Relaxed structures from a DFT study of RhF5 adsorbed on Al/Rh-terminated RhAl(110)

They can include metastable forms and reference structures, such as a clean host or a free molecule. Learned potentials proposed many of the starting structures, and made any amorphous part.

A slab (Al32F5Rh33), relaxed in rev-vdW-DF2 with the first 32 atoms held:
70
Lattice="10.3569 0 0 -3.4523 9.7646 0 0 0 22.5" pbc="T T F"
Rh 0.863 1.221 6
Al 3.452 1.221 6
Rh 6.042 1.221 6
Al 8.631 1.221 6
Al 0 3.662 6
Rh 2.589 3.662 6
Al 5.178 3.662 6
Rh 7.768 3.662 6
Rh -0.863 6.103 6
Al 1.726 6.103 6
Rh 4.315 6.103 6
Al 6.905 6.103 6
Al -1.726 8.544 6
Rh 0.863 8.544 6
Al 3.452 8.544 6
Rh 6.042 8.544 6
Al 0 0 8.114
Rh 2.589 0 8.114
Al 5.178 0 8.114
Rh 7.768 0 8.114
Rh -0.863 2.441 8.114
Al 1.726 2.441 8.114
Rh 4.315 2.441 8.114
Al 6.905 2.441 8.114
Al -1.726 4.882 8.114
Rh 0.863 4.882 8.114
Al 3.452 4.882 8.114
Rh 6.042 4.882 8.114
Rh -2.589 7.324 8.114
Al 0 7.324 8.114
Rh 2.589 7.324 8.114
Al 5.179 7.324 8.114
Rh 0.864 1.22 10.184
Al 3.443 1.208 10.228
Rh 6.049 1.212 10.201
Al 8.622 1.231 10.244
Al 5.139 3.606 10.175
Al -0.013 3.667 10.244
Rh 2.579 3.666 10.201
Rh 7.772 3.658 10.181
Rh -0.853 6.099 10.201
Al 1.739 6.098 10.244
Rh 4.31 6.106 10.181
Al 6.944 6.159 10.175
Rh 0.862 8.545 10.184
Al 3.461 8.534 10.244
Al -1.718 8.556 10.229
Rh 6.034 8.553 10.201
Rh 6.041 4.883 12.012
Rh 2.589 0 12.25
Rh 4.296 2.415 12.194
Rh 9.467 2.46 12.235
Rh 2.616 7.304 12.235
Rh -2.571 7.35 12.194
Rh 7.768 0 12.252
Rh 0.863 4.882 12.252
Al 10.348 0.023 12.412
Al 1.701 2.442 12.412
Al 0.024 7.323 12.412
Al 1.735 9.742 12.412
Al 6.901 2.448 12.722
Al 3.46 4.881 12.723
Al 8.623 4.884 12.723
Al 5.183 7.316 12.724
F 6.5 2.86 14.447
F 3.981 4.641 14.449
F 8.101 5.122 14.448
Rh 6.041 4.882 14.537
F 5.58 6.904 14.45
F 6.039 4.882 16.499

A slab (Al32F5Rh33, net moment 2.3 μB), relaxed in rev-vdW-DF2 with the first 32 atoms held:
70
Lattice="10.3569 0 0 -3.4523 9.7646 0 0 0 22.5" pbc="T T F"
Rh 0.863 1.221 6
Al 3.452 1.221 6
Rh 6.042 1.221 6
Al 8.631 1.221 6
Al 0 3.662 6
Rh 2.589 3.662 6
Al 5.178 3.662 6
Rh 7.768 3.662 6
Rh -0.863 6.103 6
Al 1.726 6.103 6
Rh 4.315 6.103 6
Al 6.905 6.103 6
Al -1.726 8.544 6
Rh 0.863 8.544 6
Al 3.452 8.544 6
Rh 6.042 8.544 6
Al 0 0 8.114
Rh 2.589 0 8.114
Al 5.178 0 8.114
Rh 7.768 0 8.114
Rh -0.863 2.441 8.114
Al 1.726 2.441 8.114
Rh 4.315 2.441 8.114
Al 6.905 2.441 8.114
Al -1.726 4.882 8.114
Rh 0.863 4.882 8.114
Al 3.452 4.882 8.114
Rh 6.042 4.882 8.114
Rh -2.589 7.324 8.114
Al 0 7.324 8.114
Rh 2.589 7.324 8.114
Al 5.179 7.324 8.114
Rh 0.86 1.225 10.198
Al 3.432 1.191 10.208
Rh 6.039 1.226 10.196
Al 8.619 1.222 10.232
Al 0.012 3.657 10.229
Rh 2.595 3.661 10.195
Al 5.201 3.694 10.196
Rh 7.772 3.655 10.2
Rh -0.872 6.108 10.177
Al 1.731 6.092 10.232
Rh 4.308 6.105 10.2
Al 6.908 6.108 10.228
Al -1.73 8.539 10.226
Rh 0.868 8.543 10.198
Rh 6.049 8.537 10.177
Al 3.444 8.553 10.229
Rh 4.312 2.438 12.124
Rh -0.858 2.438 12.224
Rh 0.858 4.876 12.213
Rh 6.052 4.899 12.196
Rh -2.588 7.325 12.245
Rh 2.585 7.327 12.225
Rh -0.88 9.741 12.202
Rh 4.311 9.757 12.213
Al -1.719 4.884 12.398
Al 0.001 7.309 12.397
Al 5.177 7.331 12.399
Al 6.89 9.76 12.397
Al 1.715 2.442 12.711
Al 6.921 2.423 12.676
Al 3.429 4.891 12.681
Al 1.73 9.754 12.711
F 4.891 0.213 14.437
F 2.018 2.239 14.437
F 6.587 2.573 14.382
F 3.678 4.623 14.388
Rh 4.27 2.38 14.631
F 4.621 2.863 16.461

A slab (Al32F5Rh33, net moment 2.3 μB), relaxed in rev-vdW-DF2 with the first 32 atoms held:
70
Lattice="10.3569 0 0 -3.4523 9.7646 0 0 0 22.5" pbc="T T F"
Rh 0.863 1.221 6
Al 3.452 1.221 6
Rh 6.042 1.221 6
Al 8.631 1.221 6
Al 0 3.662 6
Rh 2.589 3.662 6
Al 5.178 3.662 6
Rh 7.768 3.662 6
Rh -0.863 6.103 6
Al 1.726 6.103 6
Rh 4.315 6.103 6
Al 6.905 6.103 6
Al -1.726 8.544 6
Rh 0.863 8.544 6
Al 3.452 8.544 6
Rh 6.042 8.544 6
Al 0 0 8.114
Rh 2.589 0 8.114
Al 5.178 0 8.114
Rh 7.768 0 8.114
Rh -0.863 2.441 8.114
Al 1.726 2.441 8.114
Rh 4.315 2.441 8.114
Al 6.905 2.441 8.114
Al -1.726 4.882 8.114
Rh 0.863 4.882 8.114
Al 3.452 4.882 8.114
Rh 6.042 4.882 8.114
Rh -2.589 7.324 8.114
Al 0 7.324 8.114
Rh 2.589 7.324 8.114
Al 5.179 7.324 8.114
Rh 0.868 1.214 10.2
Al 3.464 1.216 10.229
Rh 6.047 1.22 10.196
Al 8.654 1.253 10.196
Al 0.003 3.667 10.228
Rh 2.58 3.666 10.177
Al 5.183 3.651 10.232
Rh 7.76 3.664 10.2
Rh -0.856 6.096 10.177
Al 1.722 6.098 10.226
Rh 4.32 6.101 10.198
Al 6.896 6.113 10.229
Al -1.738 8.545 10.232
Rh 0.86 8.549 10.198
Al 3.432 8.515 10.208
Rh 6.039 8.549 10.196
Rh 4.313 9.761 12.124
Rh 4.31 2.435 12.214
Rh -0.852 2.457 12.196
Rh 0.864 4.884 12.245
Rh 6.038 4.886 12.224
Rh 2.573 7.301 12.202
Rh 7.763 7.317 12.213
Rh -0.858 9.762 12.225
Al 1.734 2.443 12.399
Al -1.727 4.89 12.398
Al 3.453 4.868 12.397
Al -0.014 7.319 12.397
Al 5.167 0.001 12.71
Al 6.882 2.451 12.678
Al 5.184 7.313 12.711
Al -3.436 9.746 12.68
F 10.037 0.132 14.386
F 7.137 2.188 14.384
F 4.889 7.533 14.436
F 2.023 9.565 14.437
Rh 4.273 9.705 14.631
F 8.068 0.428 16.461

A slab (Al32F5Rh33, net moment 2.3 μB), relaxed in rev-vdW-DF2 with the first 32 atoms held:
70
Lattice="10.3569 0 0 -3.4523 9.7646 0 0 0 22.5" pbc="T T F"
Rh 0.863 1.221 6
Al 3.452 1.221 6
Rh 6.042 1.221 6
Al 8.631 1.221 6
Al 0 3.662 6
Rh 2.589 3.662 6
Al 5.178 3.662 6
Rh 7.768 3.662 6
Rh -0.863 6.103 6
Al 1.726 6.103 6
Rh 4.315 6.103 6
Al 6.905 6.103 6
Al -1.726 8.544 6
Rh 0.863 8.544 6
Al 3.452 8.544 6
Rh 6.042 8.544 6
Al 0 0 8.114
Rh 2.589 0 8.114
Al 5.178 0 8.114
Rh 7.768 0 8.114
Rh -0.863 2.441 8.114
Al 1.726 2.441 8.114
Rh 4.315 2.441 8.114
Al 6.905 2.441 8.114
Al -1.726 4.882 8.114
Rh 0.863 4.882 8.114
Al 3.452 4.882 8.114
Rh 6.042 4.882 8.114
Rh -2.589 7.324 8.114
Al 0 7.324 8.114
Rh 2.589 7.324 8.114
Al 5.179 7.324 8.114
Rh 0.866 1.215 10.197
Al 3.473 1.25 10.208
Rh 6.045 1.216 10.198
Al 8.642 1.22 10.231
Al 0.008 3.652 10.229
Rh 2.584 3.663 10.198
Al 5.182 3.667 10.226
Rh 7.76 3.669 10.177
Rh -0.856 6.101 10.2
Al 1.721 6.114 10.231
Rh 4.324 6.098 10.177
Al 6.901 6.098 10.228
Al -1.749 8.512 10.196
Rh 0.857 8.545 10.196
Al 3.44 8.549 10.229
Rh 6.037 8.55 10.2
Rh 2.593 0.003 12.125
Rh 7.763 0.003 12.224
Rh -0.859 2.449 12.213
Rh 4.332 2.465 12.202
Rh 0.867 4.88 12.225
Rh 6.041 4.881 12.245
Rh 2.594 7.33 12.213
Rh 7.757 7.307 12.196
Al 6.919 2.446 12.397
Al 3.452 4.898 12.398
Al 8.632 4.875 12.399
Al 5.171 7.322 12.398
Al 5.191 0 12.709
Al 10.341 0.019 12.676
Al 1.722 2.453 12.709
Al 0.023 7.316 12.682
F 4.889 0.202 14.436
F 2.014 2.23 14.435
F -0.227 7.585 14.389
F -3.134 9.632 14.382
Rh 2.637 0.064 14.631
F -1.166 9.352 16.463
